Relaxed surfaces of Sc5TeSe5 (C2/m)

Miller indices refer to the conventional cell with roughly a = 12.3 Å, b = 5.6 Å, c = 7.8 Å, beta = 108.0°. A slab's termination, or an adsorbate's site, needn't be the most stable one. Unless it was free, the lattice is the bulk crystal's, which may come from another functional.

A (010) slab with C added as an adsorbate (1 C, 15 Sc, 15 Se and 3 Te atoms), relaxed in RPBE with the first 22 atoms held:
34
Lattice="7.9019 0 0 3.8481 11.8137 0 0 0 20.5238" pbc="T T F"
Te 1.924 5.907 5.771
Se 5.875 5.907 5.907
Se 5.936 1.987 6.131
Se 5.814 9.827 6.131
Se 1.876 2.057 6.158
Se 9.874 9.756 6.158
Sc 0 0 6.29
Sc 3.982 3.841 6.433
Sc 7.779 3.919 6.43
Sc 3.971 7.894 6.43
Sc 7.768 7.972 6.433
Te 0 0 9.012
Se 3.951 0 9.012
Sc 2.111 1.991 9.012
Sc 5.755 1.994 9.012
Se 7.885 3.932 9.012
Se 3.964 4.05 9.012
Sc 1.924 5.907 9.012
Se 7.786 7.764 9.012
Se 3.865 7.882 9.012
Sc 5.995 9.82 9.012
Sc 9.639 9.823 9.012
C 1.924 5.907 11.277
Sc 3.632 4.248 11.589
Sc 8.039 4.164 11.642
Sc 3.711 7.649 11.642
Sc 8.118 7.565 11.589
Sc 0 0 11.733
Se 1.939 2.131 11.823
Se 6.105 2.138 11.796
Se 5.645 9.676 11.796
Se 9.811 9.682 11.823
Se 5.875 5.907 12.083
Te 1.924 5.907 13.492

A (010) slab with C added as an adsorbate (1 C, 15 Sc, 15 Se and 3 Te atoms), relaxed in RPBE with the first 22 atoms held:
34
Lattice="7.9019 0 0 3.8481 11.8137 0 0 0 20.5238" pbc="T T F"
Te 1.924 5.907 5.771
Se 5.875 5.907 5.907
Se 5.936 1.987 6.131
Se 5.814 9.827 6.131
Se 1.876 2.057 6.158
Se 9.874 9.756 6.158
Sc 0 0 6.29
Sc 3.982 3.841 6.433
Sc 7.779 3.919 6.43
Sc 3.971 7.894 6.43
Sc 7.768 7.972 6.433
Te 0 0 9.012
Se 3.951 0 9.012
Sc 2.111 1.991 9.012
Sc 5.755 1.994 9.012
Se 7.885 3.932 9.012
Se 3.964 4.05 9.012
Sc 1.924 5.907 9.012
Se 7.786 7.764 9.012
Se 3.865 7.882 9.012
Sc 5.995 9.82 9.012
Sc 9.639 9.823 9.012
C 6.02 2.291 11.246
Sc 4.159 3.557 11.597
Sc 7.576 3.836 11.649
Sc 3.978 7.894 11.596
Sc 7.773 7.913 11.595
Sc 7.271 0.509 11.711
Se 1.748 1.998 11.803
Se 5.85 9.725 11.821
Se 9.861 9.762 11.841
Se 5.829 5.911 12.082
Te 1.95 5.815 12.166
Se 5.962 2.27 13.264

A (010) slab with C added as an adsorbate (1 C, 15 Sc, 15 Se and 3 Te atoms), relaxed in RPBE with the first 22 atoms held:
34
Lattice="7.9019 0 0 3.8481 11.8137 0 0 0 20.5238" pbc="T T F"
Te 1.924 5.907 5.771
Se 5.875 5.907 5.907
Se 5.936 1.987 6.131
Se 5.814 9.827 6.131
Se 1.876 2.057 6.158
Se 9.874 9.756 6.158
Sc 0 0 6.29
Sc 3.982 3.841 6.433
Sc 7.779 3.919 6.43
Sc 3.971 7.894 6.43
Sc 7.768 7.972 6.433
Te 0 0 9.012
Se 3.951 0 9.012
Sc 2.111 1.991 9.012
Sc 5.755 1.994 9.012
Se 7.885 3.932 9.012
Se 3.964 4.05 9.012
Sc 1.924 5.907 9.012
Se 7.786 7.764 9.012
Se 3.865 7.882 9.012
Sc 5.995 9.82 9.012
Sc 9.639 9.823 9.012
C 2.231 6.227 11.081
Sc 3.836 7.71 11.556
Se 5.927 1.779 11.821
Se 1.803 2.069 11.763
Sc 7.548 3.772 11.835
Se 5.699 9.736 11.767
Sc 3.827 11.655 11.754
Sc 8.457 7.194 11.868
Se 9.806 9.591 11.887
Sc 3.093 4.54 11.982
Se 5.598 5.746 12.174
Te 8.959 5.195 13.985

A (010) slab (15 Sc, 15 Se and 3 Te atoms), relaxed in RPBE with the first 22 atoms held:
33
Lattice="7.9019 0 0 3.8481 11.8137 0 0 0 20.5238" pbc="T T F"
Te 1.924 5.907 5.771
Se 5.875 5.907 5.907
Se 5.936 1.987 6.131
Se 5.814 9.827 6.131
Se 1.876 2.057 6.158
Se 9.874 9.756 6.158
Sc 0 0 6.29
Sc 3.982 3.841 6.433
Sc 7.779 3.919 6.43
Sc 3.971 7.894 6.43
Sc 7.768 7.972 6.433
Te 0 0 9.012
Se 3.951 0 9.012
Sc 2.111 1.991 9.012
Sc 5.755 1.994 9.012
Se 7.885 3.932 9.012
Se 3.964 4.05 9.012
Sc 1.924 5.907 9.012
Se 7.786 7.764 9.012
Se 3.865 7.882 9.012
Sc 5.995 9.82 9.012
Sc 9.639 9.823 9.012
Sc 3.987 3.842 11.593
Sc 7.776 3.922 11.594
Sc 3.975 7.892 11.594
Sc 7.764 7.969 11.592
Sc 0 0 11.732
Se 5.938 1.985 11.894
Se 1.875 2.06 11.865
Se 5.813 9.827 11.893
Se 9.874 9.753 11.865
Se 5.875 5.906 12.129
Te 1.925 5.906 12.25

A (010) slab with O added as an adsorbate (1 O, 15 Sc, 15 Se and 3 Te atoms), relaxed in RPBE with the first 22 atoms held:
34
Lattice="7.9019 0 0 3.8481 11.8137 0 0 0 20.5238" pbc="T T F"
Te 1.924 5.907 5.771
Se 5.875 5.907 5.907
Se 5.936 1.987 6.131
Se 5.814 9.827 6.131
Se 1.876 2.057 6.158
Se 9.874 9.756 6.158
Sc 0 0 6.29
Sc 3.982 3.841 6.433
Sc 7.779 3.919 6.43
Sc 3.971 7.894 6.43
Sc 7.768 7.972 6.433
Te 0 0 9.012
Se 3.951 0 9.012
Sc 2.111 1.991 9.012
Sc 5.755 1.994 9.012
Se 7.885 3.932 9.012
Se 3.964 4.05 9.012
Sc 1.924 5.907 9.012
Se 7.786 7.764 9.012
Se 3.865 7.882 9.012
Sc 5.995 9.82 9.012
Sc 9.639 9.823 9.012
O 2.17 1.759 10.994
Sc 3.996 8.11 11.601
Sc 7.797 8.156 11.617
Se 5.808 2.203 11.815
Sc 3.171 3.218 11.838
Sc 7.493 4.306 11.761
Se 9.868 9.823 11.783
Sc 0.663 0.816 11.852
Se 5.823 10.082 11.856
Te 2.031 5.981 12.091
Se 5.965 6.339 12.401
Se 1.101 2.775 13.571

A (010) slab with CO added as an adsorbate (1 C, 1 O, 15 Sc, 15 Se and 3 Te atoms), relaxed in RPBE with the first 22 atoms held:
35
Lattice="7.9019 0 0 3.8481 11.8137 0 0 0 20.5238" pbc="T T F"
Te 1.924 5.907 5.771
Se 5.875 5.907 5.907
Se 5.936 1.987 6.131
Se 5.814 9.827 6.131
Se 1.876 2.057 6.158
Se 9.874 9.756 6.158
Sc 0 0 6.29
Sc 3.982 3.841 6.433
Sc 7.779 3.919 6.43
Sc 3.971 7.894 6.43
Sc 7.768 7.972 6.433
Te 0 0 9.012
Se 3.951 0 9.012
Sc 2.111 1.991 9.012
Sc 5.755 1.994 9.012
Se 7.885 3.932 9.012
Se 3.964 4.05 9.012
Sc 1.924 5.907 9.012
Se 7.786 7.764 9.012
Se 3.865 7.882 9.012
Sc 5.995 9.82 9.012
Sc 9.639 9.823 9.012
Sc 3.98 3.856 11.592
Sc 7.778 3.934 11.592
Sc 3.973 7.881 11.592
Sc 7.77 7.959 11.592
Sc 0 0 11.821
Se 1.893 2.089 11.838
Se 9.857 9.726 11.838
Se 5.925 2.017 11.863
Se 5.826 9.798 11.862
Se 5.875 5.907 12.132
Te 1.924 5.907 12.262
C 7.896 0.004 14.115
O 7.891 0.009 15.266

A (010) slab with CO added as an adsorbate (1 C, 1 O, 15 Sc, 15 Se and 3 Te atoms), relaxed in RPBE with the first 22 atoms held:
35
Lattice="7.9019 0 0 3.8481 11.8137 0 0 0 20.5238" pbc="T T F"
Te 1.924 5.907 5.771
Se 5.875 5.907 5.907
Se 5.936 1.987 6.131
Se 5.814 9.827 6.131
Se 1.876 2.057 6.158
Se 9.874 9.756 6.158
Sc 0 0 6.29
Sc 3.982 3.841 6.433
Sc 7.779 3.919 6.43
Sc 3.971 7.894 6.43
Sc 7.768 7.972 6.433
Te 0 0 9.012
Se 3.951 0 9.012
Sc 2.111 1.991 9.012
Sc 5.755 1.994 9.012
Se 7.885 3.932 9.012
Se 3.964 4.05 9.012
Sc 1.924 5.907 9.012
Se 7.786 7.764 9.012
Se 3.865 7.882 9.012
Sc 5.995 9.82 9.012
Sc 9.639 9.823 9.012
Sc 4.002 3.806 11.609
Sc 7.783 3.921 11.608
Sc 7.731 7.82 11.595
Se 9.608 9.791 11.711
Se 6.085 9.877 11.728
Se 5.958 1.984 11.848
Se 1.868 2.066 11.817
Sc 3.942 8.225 11.904
Sc 3.868 11.475 12.015
Se 5.873 5.862 12.138
Te 1.994 5.908 12.198
C 3.907 9.697 13.487
O 3.878 10.761 14.101

A (010) slab with CO added as an adsorbate (1 C, 1 O, 15 Sc, 15 Se and 3 Te atoms), relaxed in RPBE with the first 22 atoms held:
35
Lattice="7.9019 0 0 3.8481 11.8137 0 0 0 20.5238" pbc="T T F"
Te 1.924 5.907 5.771
Se 5.875 5.907 5.907
Se 5.936 1.987 6.131
Se 5.814 9.827 6.131
Se 1.876 2.057 6.158
Se 9.874 9.756 6.158
Sc 0 0 6.29
Sc 3.982 3.841 6.433
Sc 7.779 3.919 6.43
Sc 3.971 7.894 6.43
Sc 7.768 7.972 6.433
Te 0 0 9.012
Se 3.951 0 9.012
Sc 2.111 1.991 9.012
Sc 5.755 1.994 9.012
Se 7.885 3.932 9.012
Se 3.964 4.05 9.012
Sc 1.924 5.907 9.012
Se 7.786 7.764 9.012
Se 3.865 7.882 9.012
Sc 5.995 9.82 9.012
Sc 9.639 9.823 9.012
C 6.237 2.557 11.003
O 5.212 1.568 11.336
Sc 7.836 7.913 11.624
Sc 4.035 7.953 11.618
Se 1.736 1.991 11.783
Se 5.931 9.731 11.789
Se 9.914 9.802 11.819
Sc 7.68 3.884 11.908
Te 2.055 5.835 12.107
Sc 6.994 0.879 12.157
Sc 4.592 3.36 12.172
Se 5.896 5.987 12.176
Se 6.437 2.662 14.059

A (010) slab with H added as an adsorbate (1 H, 15 Sc, 15 Se and 3 Te atoms), relaxed in RPBE with the first 22 atoms held:
34
Lattice="7.9019 0 0 3.8481 11.8137 0 0 0 20.5238" pbc="T T F"
Te 1.924 5.907 5.771
Se 5.875 5.907 5.907
Se 5.936 1.987 6.131
Se 5.814 9.827 6.131
Se 1.876 2.057 6.158
Se 9.874 9.756 6.158
Sc 0 0 6.29
Sc 3.982 3.841 6.433
Sc 7.779 3.919 6.43
Sc 3.971 7.894 6.43
Sc 7.768 7.972 6.433
Te 0 0 9.012
Se 3.951 0 9.012
Sc 2.111 1.991 9.012
Sc 5.755 1.994 9.012
Se 7.885 3.932 9.012
Se 3.964 4.05 9.012
Sc 1.924 5.907 9.012
Se 7.786 7.764 9.012
Se 3.865 7.882 9.012
Sc 5.995 9.82 9.012
Sc 9.639 9.823 9.012
Sc 3.983 3.862 11.595
Sc 7.777 3.925 11.597
Sc 3.973 7.889 11.597
Sc 7.767 7.951 11.595
Se 5.92 2.02 11.847
Se 1.89 2.093 11.819
Se 9.86 9.721 11.819
Se 5.83 9.794 11.847
Sc 0 0 12.01
Se 5.875 5.907 12.122
Te 1.924 5.907 12.247
H 0 0 13.824

A (010) slab with H added as an adsorbate (1 H, 15 Sc, 15 Se and 3 Te atoms), relaxed in RPBE with the first 22 atoms held:
34
Lattice="7.9019 0 0 3.8481 11.8137 0 0 0 20.5238" pbc="T T F"
Te 1.924 5.907 5.771
Se 5.875 5.907 5.907
Se 5.936 1.987 6.131
Se 5.814 9.827 6.131
Se 1.876 2.057 6.158
Se 9.874 9.756 6.158
Sc 0 0 6.29
Sc 3.982 3.841 6.433
Sc 7.779 3.919 6.43
Sc 3.971 7.894 6.43
Sc 7.768 7.972 6.433
Te 0 0 9.012
Se 3.951 0 9.012
Sc 2.111 1.991 9.012
Sc 5.755 1.994 9.012
Se 7.885 3.932 9.012
Se 3.964 4.05 9.012
Sc 1.924 5.907 9.012
Se 7.786 7.764 9.012
Se 3.865 7.882 9.012
Sc 5.995 9.82 9.012
Sc 9.639 9.823 9.012
Sc 3.992 3.781 11.603
Sc 7.791 3.932 11.604
Sc 7.741 7.818 11.581
Se 9.606 9.779 11.69
Se 6.077 9.86 11.714
Se 1.853 2.045 11.837
Sc 3.947 8.2 11.796
Se 5.976 1.975 11.863
Sc 3.863 11.394 11.898
Te 2.007 5.919 12.233
Se 5.851 5.895 12.16
H 3.885 9.803 13.125

A (010) slab with OH added as an adsorbate (1 H, 1 O, 15 Sc, 15 Se and 3 Te atoms), relaxed in RPBE with the first 22 atoms held:
35
Lattice="7.9019 0 0 3.8481 11.8137 0 0 0 20.5238" pbc="T T F"
Te 1.924 5.907 5.771
Se 5.875 5.907 5.907
Se 5.936 1.987 6.131
Se 5.814 9.827 6.131
Se 1.876 2.057 6.158
Se 9.874 9.756 6.158
Sc 0 0 6.29
Sc 3.982 3.841 6.433
Sc 7.779 3.919 6.43
Sc 3.971 7.894 6.43
Sc 7.768 7.972 6.433
Te 0 0 9.012
Se 3.951 0 9.012
Sc 2.111 1.991 9.012
Sc 5.755 1.994 9.012
Se 7.885 3.932 9.012
Se 3.964 4.05 9.012
Sc 1.924 5.907 9.012
Se 7.786 7.764 9.012
Se 3.865 7.882 9.012
Sc 5.995 9.82 9.012
Sc 9.639 9.823 9.012
Sc 3.982 3.874 11.592
Sc 7.779 3.929 11.587
Sc 3.97 7.884 11.587
Sc 7.765 7.939 11.592
Se 5.921 2.019 11.833
Se 1.884 2.089 11.806
Se 9.864 9.724 11.806
Se 5.827 9.794 11.833
Se 5.874 5.906 12.136
Sc 7.901 0 12.222
Te 1.923 5.907 12.26
O 7.9 0.001 14.067
H 7.848 0.003 15.028

A (010) slab with N added as an adsorbate (1 N, 15 Sc, 15 Se and 3 Te atoms), relaxed in RPBE with the first 22 atoms held:
34
Lattice="7.9019 0 0 3.8481 11.8137 0 0 0 20.5238" pbc="T T F"
Te 1.924 5.907 5.771
Se 5.875 5.907 5.907
Se 5.936 1.987 6.131
Se 5.814 9.827 6.131
Se 1.876 2.057 6.158
Se 9.874 9.756 6.158
Sc 0 0 6.29
Sc 3.982 3.841 6.433
Sc 7.779 3.919 6.43
Sc 3.971 7.894 6.43
Sc 7.768 7.972 6.433
Te 0 0 9.012
Se 3.951 0 9.012
Sc 2.111 1.991 9.012
Sc 5.755 1.994 9.012
Se 7.885 3.932 9.012
Se 3.964 4.05 9.012
Sc 1.924 5.907 9.012
Se 7.786 7.764 9.012
Se 3.865 7.882 9.012
Sc 5.995 9.82 9.012
Sc 9.639 9.823 9.012
N 2.219 5.512 11.06
Sc 3.796 4.103 11.547
Sc 7.745 0.216 11.733
Sc 8.387 4.593 11.747
Se 6.05 2.321 11.772
Sc 7.325 8.204 11.832
Se 9.687 9.756 11.751
Se 5.588 10.052 11.808
Se 1.874 2.246 11.88
Sc 2.963 7.252 11.892
Se 5.403 6.138 12.235
Te 8.791 6.606 13.844

A (010) slab with Sc3Se5Te beyond the crystal's formula (38 Sc, 40 Se and 8 Te atoms), relaxed in r2SCAN:
86
Lattice="12.2736 0 0 -4.8375 14.831 0 0 0 23.216" pbc="T T F"
Te 6.137 0 6.97
Te 3.718 7.415 7.112
Se 4.908 3.691 7.234
Se 2.528 11.14 7.234
Se 9.765 1.127 7.428
Se 1.268 2.439 7.423
Se 8.482 4.868 7.449
Se -1.046 9.963 7.449
Se 6.168 12.392 7.423
Se -2.329 13.704 7.428
Se 0.241 6.235 7.478
Se 7.195 8.596 7.478
Sc 0 0 7.612
Sc 3.643 1.316 7.741
Sc 7.387 2.558 7.695
Sc 2.449 4.844 7.732
Sc 6.241 6.134 7.746
Sc 1.195 8.697 7.746
Sc 4.987 9.987 7.732
Sc 0.049 12.273 7.695
Sc 3.793 13.515 7.741
Sc 6.137 0 10.045
Te -2.419 7.415 10.004
Sc 0.069 6.063 10.125
Sc 7.367 8.768 10.125
Sc 9.784 1.365 10.164
Sc 1.237 2.602 10.203
Se -1.203 3.701 10.169
Sc 8.639 4.83 10.152
Sc 3.718 7.415 10.239
Sc -1.203 10 10.152
Se 8.639 11.13 10.169
Sc 6.199 12.229 10.203
Sc -2.348 13.466 10.164
Te 0 0 10.332
Se 3.663 1.206 10.309
Se 7.297 2.477 10.269
Se 2.566 4.942 10.323
Se 6.174 6.215 10.335
Se 1.262 8.616 10.335
Se 4.871 9.889 10.323
Se 0.139 12.354 10.269
Se 3.773 13.625 10.309
Te 6.137 0 12.884
Se 9.799 1.206 12.907
Se 1.16 2.477 12.947
Se 8.702 4.942 12.893
Se 0.037 6.215 12.881
Se 7.399 8.616 12.881
Se -1.266 9.889 12.893
Se 6.276 12.354 12.947
Se -2.363 13.625 12.907
Sc 7.374 2.602 13.013
Se 4.933 3.701 13.047
Sc -2.419 7.415 12.977
Se 2.503 11.13 13.047
Sc 0.062 12.229 13.013
Sc 3.647 1.365 13.052
Sc 2.502 4.83 13.064
Sc 6.206 6.063 13.091
Sc 1.23 8.768 13.091
Sc 4.934 10 13.064
Sc 3.789 13.466 13.052
Sc 0 0 13.171
Te 3.718 7.415 13.213
Sc 9.78 1.316 15.475
Sc 1.25 2.558 15.521
Sc 8.585 4.844 15.484
Sc 0.104 6.134 15.47
Sc 7.332 8.697 15.47
Sc -1.149 9.987 15.484
Sc 6.186 12.273 15.521
Sc -2.344 13.515 15.475
Sc 6.137 0 15.604
Se 6.378 6.235 15.739
Se 1.058 8.596 15.739
Se 3.628 1.127 15.788
Se 7.405 2.439 15.793
Se 2.345 4.868 15.767
Se 5.091 9.963 15.767
Se 0.031 12.392 15.793
Se 3.808 13.704 15.788
Se 11.044 3.691 15.982
Se -3.608 11.14 15.982
Te -2.419 7.415 16.104
Te 0 0 16.246

A (010) slab with Sc3Se5Te beyond the crystal's formula (38 Sc, 40 Se and 8 Te atoms), relaxed in r2SCAN:
86
Lattice="12.2736 0 0 -4.8375 14.831 0 0 0 23.216" pbc="T T F"
Te 6.104 0.014 7.007
Te 3.749 7.419 7.081
Se 2.284 11.214 7.146
Se 4.928 3.705 7.252
Se 9.704 1.135 7.44
Se 1.26 2.484 7.418
Se 8.602 4.895 7.45
Se 0.125 6.291 7.433
Se 7.49 8.404 7.408
Se -1.182 9.823 7.428
Se 6.177 12.52 7.422
Se -2.376 13.743 7.419
Sc 12.213 0.034 7.591
Sc 9.875 7.325 7.606
Sc 3.629 1.342 7.744
Sc 7.398 2.555 7.735
Sc 2.445 4.889 7.698
Sc 6.245 6.108 7.728
Sc 1.269 8.8 7.705
Sc -0.063 12.249 7.664
Sc 3.772 13.43 7.698
Sc 6.123 0.005 10.041
Sc 3.73 7.488 10.032
Sc 7.321 8.785 10.041
Se 8.634 11.116 10.145
Sc 6.191 12.207 10.107
Sc 9.771 1.371 10.178
Sc 1.246 2.623 10.213
Se -1.198 3.706 10.211
Sc 8.643 4.786 10.244
Sc 0.086 6.053 10.183
Se 4.923 9.901 10.189
Sc -1.182 10.005 10.195
Sc -2.368 13.472 10.161
Te 12.263 0.016 10.325
Se 3.656 1.212 10.314
Se 7.289 2.471 10.326
Se 2.579 4.958 10.272
Se 6.195 6.23 10.318
Te 9.841 7.404 10.343
Se 1.241 8.634 10.292
Se 0.11 12.357 10.252
Se 3.768 13.624 10.281
Se 9.805 1.207 12.935
Se 0.058 6.197 12.924
Te 3.732 7.427 12.873
Se 7.378 8.601 12.898
Se -1.28 9.873 12.944
Se 6.284 12.36 12.89
Se -2.357 13.619 12.902
Te 1.31 14.814 12.891
Se 1.189 2.474 12.964
Sc 2.482 4.826 13.021
Se 8.65 4.93 13.027
Sc 1.213 8.778 13.033
Sc 4.93 10.045 12.972
Se 2.497 11.125 13.005
Sc 0.054 12.208 13.003
Sc 3.802 13.46 13.038
Sc 3.667 1.359 13.055
Sc 7.382 2.624 13.109
Se 4.939 3.715 13.071
Sc 6.252 6.046 13.175
Sc 9.843 7.343 13.184
Sc -4.824 14.826 13.175
Sc 9.801 1.401 15.518
Sc 0.03 6.031 15.511
Sc 7.328 8.723 15.488
Sc -1.146 9.942 15.518
Sc 6.175 12.276 15.481
Sc -2.33 13.489 15.472
Sc 1.362 2.582 15.552
Sc 3.697 7.506 15.61
Sc 1.36 14.797 15.625
Se 3.675 1.088 15.797
Se 7.396 2.311 15.794
Se 2.481 5.008 15.788
Se 6.082 6.427 15.808
Se 1.174 8.54 15.783
Se 4.971 9.936 15.766
Se 0.039 12.347 15.798
Se 3.869 13.696 15.776
Se -3.629 11.126 15.964
Se -0.985 3.617 16.07
Te 9.824 7.412 16.135
Te -4.805 14.817 16.209

A (010) slab with Sc3Se5Te beyond the crystal's formula (18 Sc, 20 Se and 4 Te atoms), relaxed in r2SCAN:
42
Lattice="7.8 0 0 3.806 11.6685 0 0 0 23.216" pbc="T T F"
Te 1.903 5.834 7.083
Se 5.803 5.834 7.206
Se 5.812 2.087 7.486
Se 1.932 2.173 7.485
Se 9.674 9.496 7.485
Se 5.794 9.581 7.486
Sc 7.687 3.84 7.731
Sc 3.949 3.861 7.706
Sc 3.919 7.828 7.731
Sc 7.657 7.807 7.706
Te 0 0 10.017
Sc 2.05 1.951 10.112
Sc 9.556 9.717 10.112
Se 3.9 0 10.173
Sc 5.726 1.957 10.162
Sc 1.903 5.834 10.243
Sc 5.88 9.711 10.162
Se 7.802 3.875 10.331
Se 3.889 3.963 10.31
Se 7.717 7.705 10.31
Se 3.804 7.793 10.331
Se 5.814 1.871 12.906
Se 1.901 1.959 12.885
Se 9.705 9.709 12.885
Se 5.792 9.798 12.906
Sc 0 0 12.973
Se 5.803 5.834 13.043
Sc 3.977 3.877 13.054
Sc 7.653 3.883 13.104
Sc 3.953 7.786 13.104
Sc 7.629 7.791 13.054
Te 1.903 5.834 13.199
Sc 2.016 1.994 15.485
Sc 5.754 1.973 15.51
Sc 5.852 9.695 15.51
Sc 9.59 9.674 15.485
Se 3.891 3.747 15.73
Se 7.771 3.661 15.731
Se 7.715 7.922 15.73
Se 3.835 8.007 15.731
Se 3.9 0 16.01
Te 0 0 16.133

A (010) slab with Sc4Se4Te2 beyond the crystal's formula (44 Sc, 44 Se and 10 Te atoms), relaxed in r2SCAN:
98
Lattice="7.8 0 0 -0.188 23.337 0 0 0 28.7601" pbc="T T F"
Te -0.182 23.283 7.165
Se 3.87 3.387 7.377
Se 7.706 3.963 7.525
Sc 6.028 2.09 7.789
Sc 1.67 2.163 7.785
Te 5.714 17.455 9.714
Te 1.919 5.947 9.881
Se 1.804 17.455 10.003
Se 5.775 5.931 10.138
Sc 7.609 23.134 10.094
Sc 3.962 3.863 10.159
Se 1.942 9.685 10.222
Se 5.751 9.765 10.199
Se 1.872 13.617 10.185
Se 5.661 13.681 10.196
Se 5.714 21.218 10.191
Se 1.782 21.289 10.194
Se 5.843 1.879 10.338
Se 1.858 1.977 10.33
Sc 7.645 3.986 10.276
Sc 3.802 11.669 10.387
Sc 3.942 7.852 10.541
Sc 7.637 7.876 10.495
Sc -0.05 15.471 10.465
Sc 3.688 15.532 10.508
Sc -0.069 19.395 10.495
Sc 3.665 19.425 10.471
Sc 5.712 17.48 12.774
Se 3.88 3.959 12.941
Sc 1.897 5.837 12.865
Sc 5.891 13.629 12.936
Sc 5.525 21.363 12.924
Se -0.001 3.844 12.989
Sc 1.722 9.738 12.959
Sc 5.912 9.695 12.988
Se 7.705 11.681 12.973
Sc 1.7 13.666 12.972
Se -0.086 15.643 13.042
Se 3.708 19.337 13.044
Sc 1.914 21.325 12.966
Se 3.713 23.332 12.982
Te 7.605 23.322 12.979
Sc 2.074 1.947 13.066
Sc 5.707 2.009 13.062
Se 7.709 7.712 13.071
Se 3.802 7.842 13.112
Te 3.808 11.682 13.116
Se 3.796 15.512 13.079
Se 7.617 19.467 13.063
Te 5.707 17.489 15.644
Se 5.713 21.329 15.648
Sc 3.996 3.825 15.698
Sc 7.629 3.887 15.695
Se 1.898 9.704 15.697
Se 5.807 9.835 15.716
Se 1.801 13.528 15.718
Se 5.719 13.66 15.681
Se 1.806 21.459 15.69
Se 5.823 1.875 15.819
Se 1.904 1.99 15.771
Te 1.91 5.849 15.781
Se 5.802 5.839 15.778
Sc 3.99 7.808 15.836
Sc 7.601 7.846 15.794
Sc 0.015 15.506 15.788
Sc 3.624 15.543 15.824
Se 1.81 17.49 15.787
Sc -0.007 19.433 15.802
Sc 3.603 19.476 15.772
Sc -0.182 23.334 15.895
Sc 3.803 11.691 15.986
Sc 5.573 21.319 18.219
Sc 5.85 9.746 18.289
Sc 1.784 9.776 18.266
Sc 5.827 13.639 18.252
Sc 1.765 13.701 18.295
Sc 1.878 21.295 18.265
Se 0.045 3.858 18.43
Se 3.86 3.955 18.422
Sc 5.713 17.502 18.373
Sc 2.058 1.848 18.484
Se 7.573 19.486 18.538
Sc 5.741 1.971 18.601
Se 7.733 7.882 18.566
Se 3.801 7.953 18.569
Se 3.854 15.49 18.564
Se 7.643 15.554 18.575
Se 3.764 19.406 18.561
Se 3.74 23.24 18.622
Sc 1.907 6.038 18.666
Se -0.089 11.717 18.757
Te 7.596 23.225 18.879
Te 3.801 11.717 19.046
Sc 0.233 3.671 20.975
Sc 3.675 3.744 20.971
Se 1.997 1.871 21.235
Se 5.833 2.448 21.383
Te 1.897 5.888 21.595

A (010) slab with Sc4Se6Te2 beyond the crystal's formula (44 Sc, 46 Se and 10 Te atoms), relaxed in r2SCAN:
100
Lattice="7.8 0 0 -0.188 23.337 0 0 0 25.9881" pbc="T T F"
Se 5.789 5.371 6.815
Te 5.693 17.652 6.989
Te 1.924 5.823 7.226
Se 1.828 17.652 7.219
Se 1.849 1.956 7.443
Se 1.806 13.878 7.429
Se 5.748 13.95 7.446
Se 5.858 1.816 7.528
Se 1.758 21.441 7.483
Se 5.758 21.368 7.513
Sc 3.969 3.826 7.575
Sc 7.645 3.871 7.617
Sc 0.003 0.019 7.664
Sc 3.707 15.617 7.677
Sc -0.057 15.654 7.681
Sc 3.677 19.62 7.733
Sc -0.062 19.541 7.765
Te 3.802 11.583 9.769
Sc 1.911 5.952 10.034
Se 7.701 11.612 10.062
Sc 1.743 13.623 10.111
Sc 5.84 13.605 10.096
Sc 5.696 17.593 10.06
Sc 2.066 1.942 10.171
Sc 5.715 1.953 10.242
Se 3.886 3.952 10.229
Se 7.733 7.795 10.206
Se 3.789 7.88 10.238
Se 3.902 0.001 10.294
Se 0.021 3.854 10.28
Se 3.81 15.55 10.256
Se -0.121 15.633 10.273
Se 3.705 19.385 10.311
Se 7.632 19.503 10.344
Sc 1.931 21.361 10.268
Sc 5.541 21.391 10.284
Sc 5.869 9.66 10.438
Te -0.178 23.321 10.4
Sc 1.761 9.692 10.489
Sc 3.82 11.678 12.751
Se 1.903 1.987 12.922
Sc 3.981 7.787 12.949
Se 1.828 13.546 12.886
Se 5.706 13.667 12.887
Sc 3.64 15.55 12.948
Se 5.807 1.871 12.964
Sc 4.003 3.848 13.019
Sc 7.625 3.881 13.039
Te 1.903 5.834 12.994
Se 5.803 5.834 12.994
Sc 7.603 7.821 12.969
Se 5.799 9.798 13.025
Sc -0.014 15.489 12.994
Se 1.809 17.503 12.994
Te 5.709 17.503 12.994
Sc -0.022 19.455 13.041
Sc 3.632 19.517 12.994
Se 1.903 9.681 13.066
Se 5.712 21.338 13.101
Se 1.79 21.459 13.102
Sc 7.598 23.327 13.237
Sc 2.045 1.977 15.499
Sc 5.737 2.008 15.55
Te 3.796 11.685 15.589
Se 3.786 15.503 15.644
Se 0.017 3.788 15.75
Se 3.785 7.815 15.708
Sc 5.891 9.715 15.746
Se 7.704 11.668 15.694
Sc 1.687 13.645 15.72
Sc 5.877 13.615 15.704
Se -0.087 15.62 15.677
Se 3.74 19.372 15.715
Se 7.608 19.456 15.732
Se 3.873 3.874 15.782
Se 7.72 7.717 15.759
Sc 1.74 9.726 15.817
Se 3.905 0.056 15.926
Sc 5.722 17.413 15.928
Sc 1.875 21.383 15.877
Sc 5.578 21.4 15.892
Sc 1.895 5.717 15.954
Te 0.004 0.086 16.219
Sc 3.68 15.465 18.223
Sc 3.803 11.649 18.324
Sc -0.059 15.385 18.255
Sc -0.089 19.389 18.311
Sc 3.675 19.351 18.307
Sc 3.961 7.797 18.371
Sc 7.637 7.843 18.413
Se 1.957 9.713 18.545
Se 5.748 9.852 18.46
Se 1.86 13.565 18.505
Se 5.66 13.637 18.475
Se 5.67 21.056 18.542
Se 1.812 21.128 18.559
Te 1.882 5.845 18.762
Se 1.79 17.354 18.769
Te 5.725 17.353 18.999
Se 5.817 6.298 19.173
